Relaxed structures from a DFT study of the reaction O-H* + SiH2(NHtBu)2 → O-SiH(NHtBu)2* + H2 (first ligand exchange) on amorphous SiO2 with 4.1 OH per nm²

They can include metastable forms, forms that only their symmetry keeps from distorting, and reference structures, such as a clean host or a free molecule. Many lattices were held, and may come from another functional. Learned potentials proposed many of the starting structures, and made any amorphous part.

A slab (8 C, 34 H, 2 N, 60 O and 30 Si atoms), relaxed in r2SCAN+rVV10 with the first 34 atoms held:
134
Lattice="12.0481 0 0 -0.1842 12.0409 0 0 0 30" pbc="T T F"
H 6.495 8.504 6
H 1.397 2.37 6.221
H 5.891 4.253 6.189
H 11.44 11.547 6.235
O 0.269 11.591 6.618
O 0.771 2.226 6.933
O 8.161 3.645 7.092
H 10.633 4.226 7.212
Si 6.606 3.958 7.436
Si 6.571 8.685 7.449
Si 0.771 0.764 7.654
O 7.192 10.182 7.744
H 2.94 4.14 7.884
Si 9.444 3.98 8.027
O 5.941 2.668 8.148
O 7.549 7.546 8.092
O 5.076 8.57 8.086
O 2.237 0.405 8.21
O 6.488 5.182 8.481
O 9.145 0.083 8.704
O 11.695 0.874 8.784
O 9.067 5.368 8.81
O 3.884 10.753 8.875
O 9.703 2.679 8.951
Si 7.654 6.183 8.968
Si 7.948 10.878 9.001
Si 3.326 0.06 9.346
Si 10.2 1.178 9.301
Si 4.285 9.267 9.312
O 8.806 9.659 9.647
O 2.968 8.441 9.835
O 6.863 11.426 10.101
O 5.329 9.28 10.562
O 2.308 11.819 10.685
Si 3.01 4.299 9.334
O 3.004 5.896 9.468
O 4.473 1.165 9.66
Si 5.366 2.518 9.67
O 4.381 3.748 9.988
O 1.802 3.611 10.173
O 7.314 6.425 10.532
Si 2.851 7.024 10.582
O 6.535 2.632 10.805
O 10.347 1.088 10.903
Si 9.204 9.468 11.21
O 1.415 6.801 11.306
O 10.697 9.99 11.457
O 11.732 3.258 11.574
O 4.138 7.032 11.585
Si 1.298 3.32 11.689
O 9.002 7.955 11.713
Si 7.116 11.485 11.703
O 9.053 3.17 11.796
Si 10.458 2.339 11.937
Si 4.963 8.406 11.913
O 7.964 0.86 12.029
Si 7.612 2.434 12.007
Si 7.653 7.081 11.963
Si 2.018 0.301 12.137
O 8.194 10.362 12.105
O 1.982 1.934 12.227
O 0.327 11.831 12.336
O 6.411 8.005 12.496
O 1.668 4.583 12.675
Si 11.462 10.58 12.75
O 5.874 11.31 12.726
Si 1.158 6.135 12.769
O 3.965 9.267 12.844
O 7.918 6.025 13.152
O 0.344 9.348 13.231
O 11.685 6.203 13.344
O 2.76 11.638 13.274
O 10.733 1.786 13.423
O 7.118 2.751 13.517
O 1.956 7.158 13.768
O 10.396 11.173 13.84
Si 3.374 10.291 13.953
Si 1.18 8.495 14.329
Si 5.968 11.26 14.376
Si 10.3 0.624 14.465
H 8.008 10.334 14.482
Si 8.237 6.415 14.711
O 9.649 7.234 14.7
O 8.743 0.907 14.773
Si 11.161 6.7 14.83
Si 7.397 1.836 14.857
O 2.297 9.509 14.886
O 7.127 10.225 14.862
O 4.578 10.681 14.939
O 6.24 0.713 14.951
H 6.963 8.213 15.178
O 7.067 7.274 15.399
O 0.07 7.919 15.356
H 1.1 2.726 15.538
O 8.466 5.052 15.576
O 11.172 0.651 15.825
H 3.349 1.799 15.878
H 9.379 4.969 15.914
O 11.173 5.492 15.903
H 7.644 3.669 16.051
O 7.349 2.741 16.173
H 2.202 4.888 16.263
H 0.014 5.256 16.328
H 1.716 11.856 16.375
H 10.998 1.363 16.45
H 4.71 1.144 16.771
C 3.798 1.731 16.874
Si 0.977 3.046 16.98
N 1.521 4.712 16.999
H 2.742 7.102 17.036
H 4.084 2.733 17.206
H 3.1 11.083 17.177
C 2.239 11.738 17.329
H 11.59 3.06 17.385
H 1.046 7.359 17.49
C 2.003 6.964 17.834
C 2.854 1.063 17.866
N 1.662 1.914 18.05
H 4.027 5.129 18.022
H 1.551 11.247 18.025
C 1.893 5.491 18.218
H 1.021 1.521 18.727
H 2.334 7.553 18.693
C 3.236 5.011 18.77
H 11.871 5.606 18.864
H 4.418 0.233 19.117
H 3.181 3.959 19.056
C 3.553 0.894 19.214
C 0.796 5.303 19.261
H 3.898 1.857 19.6
H 0.733 4.262 19.589
H 3.518 5.598 19.648
H 2.872 0.454 19.95
H 1.014 5.915 20.139

A slab (8 C, 34 H, 2 N, 60 O and 30 Si atoms), relaxed in r2SCAN+rVV10 with the first 34 atoms held:
134
Lattice="12.0481 0 0 -0.1842 12.0409 0 0 0 30" pbc="T T F"
H 6.495 8.504 6
H 1.397 2.37 6.221
H 5.891 4.253 6.189
H 11.44 11.547 6.235
O 0.269 11.591 6.618
O 0.771 2.226 6.933
O 8.161 3.645 7.092
H 10.633 4.226 7.212
Si 6.606 3.958 7.436
Si 6.571 8.685 7.449
Si 0.771 0.764 7.654
O 7.192 10.182 7.744
H 2.94 4.14 7.884
Si 9.444 3.98 8.027
O 5.941 2.668 8.148
O 7.549 7.546 8.092
O 5.076 8.57 8.086
O 2.237 0.405 8.21
O 6.488 5.182 8.481
O 9.145 0.083 8.704
O 11.695 0.874 8.784
O 9.067 5.368 8.81
O 3.884 10.753 8.875
O 9.703 2.679 8.951
Si 7.654 6.183 8.968
Si 7.948 10.878 9.001
Si 3.326 0.06 9.346
Si 10.2 1.178 9.301
Si 4.285 9.267 9.312
O 8.806 9.659 9.647
O 2.968 8.441 9.835
O 6.863 11.426 10.101
O 5.329 9.28 10.562
O 2.308 11.819 10.685
Si 3.022 4.295 9.322
O 3.017 5.892 9.444
O 4.468 1.166 9.659
Si 5.363 2.516 9.666
O 4.388 3.753 9.989
O 1.815 3.573 10.132
O 7.333 6.415 10.541
Si 2.849 7.015 10.561
O 6.525 2.621 10.801
O 10.35 1.104 10.901
O 1.395 6.761 11.247
Si 9.192 9.485 11.223
O 11.729 3.299 11.512
O 10.666 10.028 11.544
Si 1.298 3.305 11.643
O 4.13 7.022 11.57
O 9.026 3.203 11.741
O 9.009 7.968 11.713
Si 7.101 11.5 11.707
Si 10.441 2.397 11.881
Si 4.965 8.391 11.908
O 7.964 0.872 12.039
Si 7.603 2.445 12
Si 7.671 7.079 11.971
Si 2.012 0.273 12.146
O 8.164 10.363 12.109
O 1.934 1.912 12.224
O 0.343 11.773 12.405
O 6.409 7.98 12.491
O 1.715 4.562 12.619
Si 1.185 6.113 12.726
O 5.855 11.337 12.726
O 3.98 9.249 12.852
Si 11.4 10.599 12.868
O 7.982 6.056 13.177
O 2.787 11.619 13.258
O 10.71 1.89 13.377
O 11.744 6.076 13.372
O 7.109 2.789 13.502
O 0.151 9.321 13.458
O 1.965 7.207 13.654
O 10.364 11.301 13.929
Si 3.376 10.268 13.955
Si 1.16 8.44 14.381
Si 5.946 11.298 14.379
Si 10.286 0.792 14.482
H 8.033 10.498 14.565
Si 8.3 6.44 14.741
O 8.728 1.013 14.817
H 2.803 4.671 14.824
O 9.78 7.126 14.796
O 6.203 0.757 14.937
Si 7.346 1.896 14.867
Si 11.258 6.498 14.891
O 2.28 9.492 14.874
O 7.138 10.301 14.87
O 4.573 10.678 14.943
H 1.097 3.125 15.051
H 7.085 8.322 15.132
H 3.64 2.341 15.363
O 7.181 7.391 15.385
H 1.503 0.407 15.537
O 0.219 7.664 15.458
O 8.391 5.075 15.628
O 11.166 1.093 15.781
C 2.655 4.853 15.892
H 9.303 4.888 15.925
O 11.163 5.208 15.866
H 11.829 4.482 15.978
H 1.852 5.584 16.029
N 1.059 3 16.066
H 7.533 3.731 16.069
O 7.215 2.807 16.17
Si 0.648 1.315 16.337
H 3.575 5.3 16.278
C 3.514 2.582 16.424
C 2.35 3.553 16.628
H 0.081 10.561 16.604
H 4.452 3.018 16.779
H 3.358 1.647 16.971
H 2.51 11.147 17.204
C -0.161 10.564 17.672
H 9.753 2.856 17.751
H 10.84 10.859 17.781
N 0.781 0.882 17.968
H 10.184 3.423 17.972
H -0.045 9.538 18.033
C 2.153 3.856 18.11
H 1.289 4.511 18.257
C 2.216 11.096 18.255
C 0.758 11.522 18.44
H 3.039 4.364 18.5
H 0.293 1.459 18.64
H 2.36 10.065 18.59
H 2.009 2.94 18.684
H 2.879 11.748 18.83
C 0.399 11.494 19.922
H 11.401 11.781 20.073
H 0.535 10.49 20.33
H 1.221 0.141 20.485

A slab (8 C, 34 H, 2 N, 60 O and 30 Si atoms), relaxed in r2SCAN+rVV10 with the first 34 atoms held:
134
Lattice="12.0481 0 0 -0.1842 12.0409 0 0 0 30" pbc="T T F"
H 6.495 8.504 6
H 1.397 2.37 6.221
H 5.891 4.253 6.189
H 11.44 11.547 6.235
O 0.269 11.591 6.618
O 0.771 2.226 6.933
O 8.161 3.645 7.092
H 10.633 4.226 7.212
Si 6.606 3.958 7.436
Si 6.571 8.685 7.449
Si 0.771 0.764 7.654
O 7.192 10.182 7.744
H 2.94 4.14 7.884
Si 9.444 3.98 8.027
O 5.941 2.668 8.148
O 7.549 7.546 8.092
O 5.076 8.57 8.086
O 2.237 0.405 8.21
O 6.488 5.182 8.481
O 9.145 0.083 8.704
O 11.695 0.874 8.784
O 9.067 5.368 8.81
O 3.884 10.753 8.875
O 9.703 2.679 8.951
Si 7.654 6.183 8.968
Si 7.948 10.878 9.001
Si 3.326 0.06 9.346
Si 10.2 1.178 9.301
Si 4.285 9.267 9.312
O 8.806 9.659 9.647
O 2.968 8.441 9.835
O 6.863 11.426 10.101
O 5.329 9.28 10.562
O 2.308 11.819 10.685
Si 3.015 4.302 9.33
O 3.016 5.897 9.469
O 4.471 1.162 9.657
Si 5.361 2.513 9.664
O 4.382 3.746 9.992
O 1.8 3.606 10.151
O 7.309 6.443 10.521
Si 2.847 7.025 10.582
O 6.53 2.602 10.797
O 10.339 1.094 10.903
Si 9.187 9.47 11.218
O 1.399 6.801 11.281
O 11.716 3.28 11.531
O 10.657 10.03 11.504
O 4.13 7.034 11.591
Si 1.282 3.328 11.662
O 9.009 7.957 11.722
Si 7.094 11.491 11.704
O 9.031 3.178 11.764
Si 10.444 2.367 11.912
Si 4.976 8.397 11.92
Si 7.605 2.428 11.997
Si 7.671 7.062 11.962
Si 2 0.297 12.133
O 7.965 0.852 12.068
O 8.141 10.335 12.11
O 1.95 1.934 12.206
O 0.313 11.829 12.352
O 6.416 7.962 12.509
O 1.657 4.592 12.644
O 5.834 11.336 12.706
Si 1.142 6.145 12.75
Si 11.408 10.622 12.807
O 3.993 9.262 12.867
O 7.993 5.934 13.058
O 11.68 6.194 13.343
O 0.239 9.375 13.341
O 2.748 11.63 13.262
O 10.716 1.847 13.406
O 7.09 2.77 13.495
O 1.936 7.199 13.722
O 10.347 11.27 13.872
Si 3.367 10.289 13.955
H 4.063 4.125 14.062
H 7.822 10.087 14.155
H 2.94 2.811 14.425
Si 1.143 8.492 14.36
Si 5.952 11.289 14.358
Si 10.299 0.727 14.495
H 4.673 2.535 14.571
Si 8.369 6.033 14.642
C 3.884 3.271 14.725
O 9.653 7.036 14.792
O 7.19 10.371 14.827
O 6.224 0.746 14.939
O 8.781 1.109 14.912
Si 7.359 1.886 14.855
Si 11.21 6.595 14.882
O 2.281 9.511 14.883
O 4.56 10.723 14.942
O 8.923 4.62 15.227
O 7.041 6.559 15.378
O 0.095 7.835 15.409
H 8.272 4.011 15.661
H 2.692 5.519 15.701
O 11.271 0.79 15.789
H 5.264 5.15 15.825
H 10.635 4.787 15.878
O 11.425 5.358 15.9
H 1.672 4.121 16.043
O 7.229 2.876 16.125
H 4.846 7.749 16.063
H 6.359 3.412 16.25
C 3.798 3.716 16.18
C 2.589 4.635 16.34
H 11.159 1.525 16.395
H 6.93 6.56 16.367
N 5.072 4.429 16.523
H 2.779 1.928 16.832
H 7.038 8.805 16.779
H 4.541 1.834 16.974
C 3.677 2.496 17.09
C 4.462 7.904 17.076
H 3.972 8.879 17.101
H 3.698 7.147 17.286
H 2.459 4.969 17.372
C 6.631 8.931 17.783
H 6.18 9.926 17.835
N 6.265 6.527 18.026
H 3.592 2.786 18.143
Si 5.414 5.011 18.139
C 5.588 7.864 18.104
H 7.453 8.898 18.507
H 7.09 6.535 18.62
H 6.349 4.08 18.811
H 4.166 5.094 18.937
C 5.028 8.092 19.508
H 4.568 9.082 19.581
H 4.268 7.348 19.759
H 5.826 8.037 20.255

A slab (8 C, 34 H, 2 N, 60 O and 30 Si atoms), relaxed in r2SCAN+rVV10 with the first 34 atoms held:
134
Lattice="12.0481 0 0 -0.1842 12.0409 0 0 0 30" pbc="T T F"
H 6.495 8.504 6
H 1.397 2.37 6.221
H 5.891 4.253 6.189
H 11.44 11.547 6.235
O 0.269 11.591 6.618
O 0.771 2.226 6.933
O 8.161 3.645 7.092
H 10.633 4.226 7.212
Si 6.606 3.958 7.436
Si 6.571 8.685 7.449
Si 0.771 0.764 7.654
O 7.192 10.182 7.744
H 2.94 4.14 7.884
Si 9.444 3.98 8.027
O 5.941 2.668 8.148
O 7.549 7.546 8.092
O 5.076 8.57 8.086
O 2.237 0.405 8.21
O 6.488 5.182 8.481
O 9.145 0.083 8.704
O 11.695 0.874 8.784
O 9.067 5.368 8.81
O 3.884 10.753 8.875
O 9.703 2.679 8.951
Si 7.654 6.183 8.968
Si 7.948 10.878 9.001
Si 3.326 0.06 9.346
Si 10.2 1.178 9.301
Si 4.285 9.267 9.312
O 8.806 9.659 9.647
O 2.968 8.441 9.835
O 6.863 11.426 10.101
O 5.329 9.28 10.562
O 2.308 11.819 10.685
Si 3.022 4.3 9.329
O 3.027 5.896 9.463
O 4.471 1.162 9.657
Si 5.364 2.511 9.664
O 4.389 3.746 9.993
O 1.808 3.601 10.145
O 7.316 6.419 10.534
Si 2.849 7.022 10.576
O 6.539 2.596 10.788
O 10.352 1.1 10.903
Si 9.191 9.469 11.218
O 1.401 6.79 11.272
O 11.723 3.298 11.522
O 10.663 10.021 11.517
O 4.129 7.034 11.589
Si 1.29 3.328 11.658
O 9.003 7.953 11.711
Si 7.106 11.488 11.704
O 9.037 3.182 11.759
Si 10.455 2.379 11.904
Si 4.965 8.403 11.915
Si 7.614 2.423 11.99
Si 7.662 7.07 11.968
Si 2.002 0.291 12.137
O 7.979 0.849 12.058
O 8.156 10.34 12.109
O 1.936 1.926 12.201
O 0.328 11.795 12.384
O 6.409 7.982 12.5
O 1.689 4.587 12.636
Si 1.167 6.138 12.748
O 5.856 11.331 12.721
Si 11.399 10.604 12.833
O 3.987 9.27 12.861
O 7.953 6.016 13.151
O 2.772 11.647 13.262
O 10.736 1.863 13.397
O 11.715 6.164 13.357
O 0.187 9.341 13.396
O 7.097 2.767 13.482
O 1.965 7.205 13.701
O 10.328 11.283 13.878
Si 3.369 10.297 13.953
H 3.892 3.969 14.175
Si 1.154 8.471 14.373
H 7.996 10.322 14.417
Si 5.963 11.269 14.37
Si 10.319 0.754 14.496
H 2.861 2.58 14.526
H 4.613 2.395 14.575
Si 8.295 6.37 14.719
O 9.714 7.172 14.739
C 3.794 3.077 14.802
O 7.131 10.234 14.84
O 6.289 0.716 14.946
O 8.804 1.14 14.919
Si 7.37 1.916 14.867
Si 11.214 6.585 14.877
O 2.27 9.527 14.867
O 4.568 10.711 14.943
H 7.03 8.206 15.116
O 7.133 7.28 15.385
O 0.165 7.759 15.44
O 8.547 5.053 15.605
O 11.309 0.8 15.774
H 7.956 4.266 15.769
H 5.05 5.022 15.95
H 2.499 5.177 15.902
O 11.271 5.316 15.873
H 10.38 4.951 16.023
O 7.167 2.934 16.084
H 4.702 7.8 16.12
C 3.759 3.449 16.281
H 6.199 3.424 16.268
H 1.61 3.71 16.302
H 11.229 1.54 16.381
C 2.508 4.286 16.541
N 5.008 4.229 16.593
H 2.892 1.571 16.887
H 4.659 1.593 16.96
H 3.386 6.977 16.984
C 4.095 7.81 17.03
H 3.517 8.738 17.045
C 3.759 2.187 17.139
H 6.549 8.966 17.472
H 2.433 4.608 17.582
H 6.705 6.688 17.743
H 3.7 2.426 18.205
Si 5.38 4.854 18.237
N 5.837 6.491 18.23
C 4.979 7.698 18.275
C 5.904 8.91 18.355
H 5.321 9.834 18.403
H 6.528 4.042 18.692
H 4.208 4.636 19.11
H 6.538 8.85 19.244
H 3.407 6.799 19.487
C 4.097 7.646 19.52
H 3.497 8.557 19.593
H 4.71 7.556 20.421

A slab (8 C, 34 H, 2 N, 60 O and 30 Si atoms), relaxed in r2SCAN+rVV10 with the first 34 atoms held:
134
Lattice="12.0481 0 0 -0.1842 12.0409 0 0 0 30" pbc="T T F"
H 6.495 8.504 6
H 1.397 2.37 6.221
H 5.891 4.253 6.189
H 11.44 11.547 6.235
O 0.269 11.591 6.618
O 0.771 2.226 6.933
O 8.161 3.645 7.092
H 10.633 4.226 7.212
Si 6.606 3.958 7.436
Si 6.571 8.685 7.449
Si 0.771 0.764 7.654
O 7.192 10.182 7.744
H 2.94 4.14 7.884
Si 9.444 3.98 8.027
O 5.941 2.668 8.148
O 7.549 7.546 8.092
O 5.076 8.57 8.086
O 2.237 0.405 8.21
O 6.488 5.182 8.481
O 9.145 0.083 8.704
O 11.695 0.874 8.784
O 9.067 5.368 8.81
O 3.884 10.753 8.875
O 9.703 2.679 8.951
Si 7.654 6.183 8.968
Si 7.948 10.878 9.001
Si 3.326 0.06 9.346
Si 10.2 1.178 9.301
Si 4.285 9.267 9.312
O 8.806 9.659 9.647
O 2.968 8.441 9.835
O 6.863 11.426 10.101
O 5.329 9.28 10.562
O 2.308 11.819 10.685
Si 3.017 4.286 9.327
O 3.022 5.883 9.447
O 4.475 1.161 9.66
Si 5.369 2.513 9.67
O 4.384 3.742 9.994
O 1.804 3.576 10.142
O 7.32 6.414 10.538
Si 2.855 7.014 10.554
O 6.537 2.624 10.804
O 10.353 1.09 10.905
O 1.396 6.794 11.23
Si 9.196 9.469 11.215
O 10.686 9.986 11.489
O 11.734 3.263 11.569
O 4.131 7.021 11.571
Si 1.303 3.302 11.662
O 9.001 7.954 11.715
Si 7.106 11.486 11.706
O 9.051 3.174 11.783
Si 10.456 2.346 11.934
Si 4.957 8.395 11.908
O 7.966 0.857 12.035
Si 7.615 2.43 12.006
Si 7.653 7.081 11.967
Si 2.007 0.275 12.144
O 8.17 10.349 12.102
O 1.961 1.913 12.224
O 0.328 11.785 12.375
O 6.401 7.991 12.492
O 1.705 4.588 12.605
Si 1.172 6.132 12.694
O 5.859 11.327 12.728
Si 11.412 10.576 12.808
O 3.967 9.247 12.853
O 7.933 6.054 13.18
O 11.699 6.149 13.277
O 2.76 11.607 13.266
O 10.718 1.823 13.433
O 0.215 9.319 13.371
O 7.127 2.761 13.515
O 1.954 7.18 13.67
O 10.324 11.211 13.844
Si 3.364 10.264 13.959
H 3.827 4.968 14.239
Si 1.161 8.444 14.357
Si 5.942 11.287 14.38
Si 10.306 0.668 14.501
H 8.024 10.472 14.555
Si 8.233 6.473 14.736
O 8.736 0.932 14.802
Si 11.196 6.573 14.782
O 9.71 7.174 14.761
Si 7.386 1.847 14.863
H 1.086 3.431 14.925
H 5.39 4.451 14.883
O 2.281 9.475 14.886
O 7.129 10.282 14.868
O 4.566 10.675 14.942
O 6.204 0.744 14.952
C 4.518 5.084 15.079
H 4.855 6.124 15.118
H 7.063 8.378 15.139
H 11.739 4.496 15.396
O 7.126 7.437 15.376
O 0.15 7.708 15.4
H 2.069 1.267 15.468
O 8.334 5.127 15.651
O 11.154 5.211 15.696
O 11.207 0.682 15.815
H 1.928 5.531 15.825
H 9.255 4.912 15.88
Si 1.841 2.643 15.952
H 7.554 3.709 16.042
H 4.157 2.63 16.153
O 7.305 2.768 16.167
H 11.602 1.469 16.284
N 3.383 3.272 16.286
C 3.842 4.672 16.391
C 2.64 5.571 16.654
H 2.962 6.611 16.751
N 0.602 2.586 17.186
H 0.092 3.462 17.283
H 5.65 4.08 17.432
C 4.832 4.794 17.55
H 2.125 5.286 17.577
H 5.257 5.801 17.584
H 1.095 0 17.699
H 2.589 0.885 18.081
C 1.564 0.686 18.409
H 10.898 0.943 18.448
C 0.76 1.976 18.538
H 4.336 4.591 18.504
C 11.413 1.669 19.082
H 10.806 2.58 19.124
H 2.479 3.178 19.084
H 1.62 0.191 19.381
C 1.481 2.954 19.467
H 0.921 3.892 19.549
H 11.478 1.263 20.095
H 1.579 2.533 20.472

A slab (8 C, 34 H, 2 N, 60 O and 30 Si atoms), relaxed in r2SCAN+rVV10 with the first 34 atoms held:
134
Lattice="12.0481 0 0 -0.1842 12.0409 0 0 0 30" pbc="T T F"
H 6.495 8.504 6
H 1.397 2.37 6.221
H 5.891 4.253 6.189
H 11.44 11.547 6.236
O 0.269 11.59 6.618
O 0.771 2.226 6.933
O 8.161 3.645 7.092
H 10.634 4.226 7.212
Si 6.606 3.958 7.436
Si 6.571 8.685 7.449
Si 0.771 0.764 7.654
O 7.192 10.182 7.744
H 2.94 4.14 7.884
Si 9.444 3.98 8.027
O 5.941 2.668 8.148
O 7.549 7.546 8.092
O 5.076 8.57 8.086
O 2.237 0.405 8.21
O 6.488 5.182 8.481
O 9.145 0.083 8.704
O 11.695 0.874 8.784
O 9.067 5.368 8.81
O 3.884 10.753 8.875
O 9.703 2.679 8.951
Si 7.654 6.183 8.968
Si 7.948 10.878 9
Si 3.326 0.06 9.346
Si 10.2 1.178 9.301
Si 4.285 9.267 9.312
O 8.806 9.659 9.647
O 2.968 8.441 9.835
O 6.863 11.426 10.101
O 5.329 9.28 10.562
O 2.308 11.819 10.685
Si 3.015 4.286 9.327
O 3.017 5.884 9.451
O 4.475 1.161 9.661
Si 5.368 2.514 9.67
O 4.383 3.743 9.995
O 1.803 3.574 10.141
O 7.321 6.413 10.539
Si 2.853 7.016 10.558
O 6.537 2.626 10.804
O 10.357 1.092 10.904
O 1.396 6.796 11.24
Si 9.196 9.468 11.214
O 10.688 9.983 11.486
O 11.736 3.268 11.572
O 4.13 7.022 11.573
Si 1.305 3.303 11.662
O 9.001 7.954 11.715
Si 7.108 11.487 11.706
O 9.053 3.176 11.782
Si 10.458 2.348 11.934
Si 4.957 8.396 11.908
O 7.969 0.859 12.03
Si 7.617 2.432 12.003
Si 7.653 7.081 11.967
Si 2.007 0.276 12.143
O 8.172 10.35 12.102
O 1.96 1.913 12.224
O 0.329 11.784 12.374
O 6.402 7.992 12.492
O 1.712 4.587 12.607
Si 1.177 6.129 12.703
O 5.863 11.332 12.73
Si 11.416 10.571 12.805
O 3.97 9.249 12.854
O 7.933 6.056 13.183
O 11.707 6.14 13.293
O 2.761 11.609 13.266
O 10.72 1.822 13.432
O 0.222 9.316 13.367
O 7.13 2.759 13.513
O 1.96 7.177 13.679
O 10.328 11.205 13.842
Si 3.365 10.267 13.96
H 3.846 5.064 14.275
Si 1.166 8.444 14.358
Si 5.943 11.291 14.382
Si 10.308 0.663 14.495
H 8.027 10.485 14.581
Si 8.237 6.48 14.737
O 8.736 0.921 14.793
Si 11.199 6.576 14.794
O 9.715 7.179 14.758
Si 7.393 1.846 14.859
H 5.402 4.491 14.889
O 2.283 9.478 14.887
O 7.128 10.284 14.873
O 4.566 10.68 14.942
O 6.206 0.748 14.955
H 1.051 3.487 14.963
C 4.539 5.126 15.118
H 7.067 8.388 15.136
H 4.892 6.157 15.211
H 2.045 1.302 15.368
O 7.133 7.448 15.378
O 0.154 7.716 15.405
H 11.753 4.516 15.461
O 8.337 5.136 15.656
O 11.148 5.229 15.726
O 11.205 0.676 15.812
Si 1.839 2.652 15.927
H 9.259 4.927 15.89
H 1.954 5.562 15.881
H 7.571 3.711 16.034
H 4.16 2.627 16.055
O 7.328 2.768 16.162
N 3.392 3.266 16.233
H 11.607 1.457 16.282
C 3.859 4.656 16.408
C 2.661 5.549 16.714
H 2.991 6.579 16.87
N 0.648 2.534 17.202
H 0.15 3.406 17.372
H 5.654 3.995 17.428
H 0.852 11.941 17.525
C 4.846 4.715 17.574
H 2.14 5.218 17.618
H 5.285 5.714 17.653
H 2.592 0.689 17.869
C 1.578 0.516 18.246
H 10.927 0.914 18.448
C 0.849 1.831 18.504
H 4.344 4.479 18.516
H 2.651 2.919 19.023
C 11.518 1.558 19.104
H 1.483 11.999 19.182
H 10.971 2.494 19.255
C 1.668 2.708 19.452
H 1.159 3.66 19.636
H 11.617 1.067 20.076
H 1.807 2.211 20.416

A slab (8 C, 32 H, 2 N, 60 O and 30 Si atoms), relaxed in r2SCAN+rVV10 with the first 34 atoms held:
132
Lattice="12.0481 0 0 -0.1842 12.0409 0 0 0 30" pbc="T T F"
H 6.495 8.504 6
H 1.397 2.37 6.221
H 5.891 4.253 6.189
H 11.44 11.547 6.235
O 0.269 11.591 6.618
O 0.771 2.226 6.933
O 8.161 3.645 7.092
H 10.633 4.226 7.212
Si 6.606 3.958 7.436
Si 6.571 8.685 7.449
Si 0.771 0.764 7.654
O 7.192 10.182 7.744
H 2.94 4.14 7.884
Si 9.444 3.98 8.027
O 5.941 2.668 8.148
O 7.549 7.546 8.092
O 5.076 8.57 8.086
O 2.237 0.405 8.21
O 6.488 5.182 8.481
O 9.145 0.083 8.704
O 11.695 0.874 8.784
O 9.067 5.368 8.81
O 3.884 10.753 8.875
O 9.703 2.679 8.951
Si 7.654 6.183 8.968
Si 7.948 10.878 9.001
Si 3.326 0.06 9.346
Si 10.2 1.178 9.301
Si 4.285 9.267 9.312
O 8.806 9.659 9.647
O 2.968 8.441 9.835
O 6.863 11.426 10.101
O 5.329 9.28 10.562
O 2.308 11.819 10.685
Si 3.027 4.302 9.326
O 3.042 5.9 9.437
O 4.471 1.164 9.659
Si 5.368 2.513 9.669
O 4.389 3.747 9.992
O 1.814 3.622 10.164
O 7.323 6.419 10.536
Si 2.865 7.014 10.562
O 6.529 2.614 10.808
O 10.348 1.095 10.903
Si 9.196 9.479 11.219
O 1.42 6.756 11.257
O 11.726 3.281 11.528
O 10.671 10.021 11.523
O 4.143 7.022 11.573
Si 1.291 3.315 11.666
O 9.011 7.96 11.709
Si 7.104 11.49 11.706
O 9.036 3.186 11.758
Si 10.446 2.372 11.906
Si 4.968 8.397 11.91
O 7.966 0.859 12.047
Si 7.61 2.433 12.009
Si 7.665 7.083 11.963
Si 2.007 0.278 12.14
O 8.166 10.353 12.106
O 1.948 1.918 12.212
O 0.33 11.797 12.392
O 6.415 7.995 12.489
O 1.666 4.563 12.677
Si 1.167 6.127 12.734
O 5.855 11.323 12.722
Si 11.407 10.601 12.843
O 3.973 9.244 12.854
O 7.95 6.046 13.164
O 11.694 6.174 13.31
O 2.773 11.609 13.25
O 10.719 1.865 13.403
O 0.204 9.333 13.39
O 7.131 2.769 13.517
O 1.952 7.186 13.698
O 10.355 11.265 13.908
Si 3.373 10.269 13.954
Si 1.16 8.46 14.372
Si 5.955 11.277 14.374
Si 10.328 0.749 14.511
H 8.033 10.447 14.537
H 2.773 1.883 14.662
Si 8.245 6.453 14.724
O 8.763 0.993 14.849
Si 11.203 6.592 14.825
O 9.708 7.175 14.759
O 6.233 0.729 14.943
Si 7.378 1.867 14.876
O 2.282 9.497 14.882
O 7.139 10.267 14.856
O 4.575 10.677 14.938
H 0.992 3.491 15.048
H 7.042 8.332 15.132
O 7.115 7.392 15.364
O 0.154 7.741 15.429
H 3.338 4.171 15.515
O 8.332 5.093 15.618
H 1.889 0.725 15.681
C 2.62 1.539 15.688
O 11.201 5.271 15.747
O 11.264 0.941 15.803
H 11.864 1.744 15.826
H 9.223 4.865 15.933
H 3.575 1.147 16.048
N 0.844 3.19 16.01
H 7.486 3.723 16.049
O 7.218 2.788 16.172
C 3.197 3.805 16.538
C 2.148 2.692 16.565
H 4.162 3.434 16.893
Si 11.901 4.31 16.896
H 2.901 4.649 17.167
H 10.588 2.477 17.487
N 10.696 3.456 17.727
H 0.598 5.216 17.795
H 1.136 1.431 18.012
C 1.91 2.203 17.99
H 8.822 5.385 18.221
H 2.832 1.778 18.393
H 8.169 2.947 18.434
H 1.604 3.018 18.653
H 10.413 5.942 18.784
C 10.075 3.801 19.027
C 9.589 5.25 18.988
C 8.894 2.861 19.246
H 9.236 1.822 19.29
H 11.937 4.303 20.041
H 9.159 5.532 19.952
H 11.466 2.6 20.183
H 8.397 3.09 20.192
C 11.088 3.625 20.165
H 10.625 3.838 21.134
